Crystal record: Hf6Ga2Ge (P4/mmm)

This crystal was built from Ti6Ga2C (P4/mmm; itself a constructed crystal) by replacing Ti by Hf, then replacing C by Ge.

Method
The geometry is from r2SCAN (VASP, 520 eV cutoff) under symmetry constraints. Single-point runs followed with r2SCAN-L (VASP). Values from PBEsol (GPAW) and the machine-learned potential MACE-MPA-0 follow a separate relaxation.

Computing times, on virtual CPUs of a shared Intel Xeon server
Method | k-points | One run
r2SCAN (VASP) | 7×7×4 | not given
PBEsol (GPAW) | 7×7×4 | 2.8 min on 2 CPUs
MS2 (GPAW) | 7×7×4 | 4.8 min on 4 CPUs
r2SCAN-L (VASP) | 7×7×4 | not given
MACE-MPA-0 | n/a | under 1 s on 1 CPU
One run is the wall time to compute the 9-atom cell from scratch, at fixed geometry with those k-points, plus any analysis of its bands, orbitals and charges, which differs between methods.

A machine-learned potential finds that this structure, once disturbed, distorts and gains at least 345 meV per atom. Optical values are for the mean permittivity over polarisations, from direct transitions, broadened by 0.1 eV or more, and lack excitons, local fields and phonons. They have a k-mesh of their own (12×12×6), which can leave them a few per cent off. Free electrons have Gaussian fillings of 0.2 eV here, and an assumed damping of 0.1 eV. In tests on known metals, the reflectance of orange or red light was typically 5 points off, but up to 30 in coloured ones such as copper and gold. In tests on known crystals, the index and extinction at 193 nm were typically 0.1 off, and at times 0.6. r2SCAN-L is an orbital-free form of r2SCAN, which takes the density's Laplacian in place of the kinetic energy density. The density of states is a broadened average over interpolated bands, and can be 20% or more from the value at the Fermi level itself.

Properties
Formation energy (eV/atom): r2SCAN gives 0.092, PBEsol gives 0.102, MACE-MPA-0 gives 0.055
Volume per atom (Å³): r2SCAN gives 21.67, PBEsol gives 21.42, MACE-MPA-0 gives 21.74
Reflectance at 589 nm (%): r2SCAN gives 56.7, PBEsol gives 55.5, r2SCAN-L gives 57.4
Refractive index at 589 nm: r2SCAN gives 3.98, PBEsol gives 3.47, r2SCAN-L gives 3.64
Extinction coefficient at 193 nm: r2SCAN gives 2.26, PBEsol gives 2.18, r2SCAN-L gives 2.13
Density of states at E_F (states/eV per atom): r2SCAN gives 0.97, PBEsol gives 1.00, r2SCAN-L gives 1.01

It has no band gap in r2SCAN, and the states at the Fermi level are mainly Hf d.

Stability
At 0 K, MACE-MPA-0 finds it unstable, with imaginary vibration at the zone centre (down to 37i cm⁻¹). In r2SCAN it is unstable against its elements.

Structure
Tetragonal, P4/mmm (No. 123), with a = 4.840 Å, c = 8.326 Å
Ge 1a (0, 0, 0)
Hf 2e (0, 1/2, 1/2), 2f (0, 1/2, 0), 2g (0, 0, 0.303)
Ga 2h (1/2, 1/2, 0.256)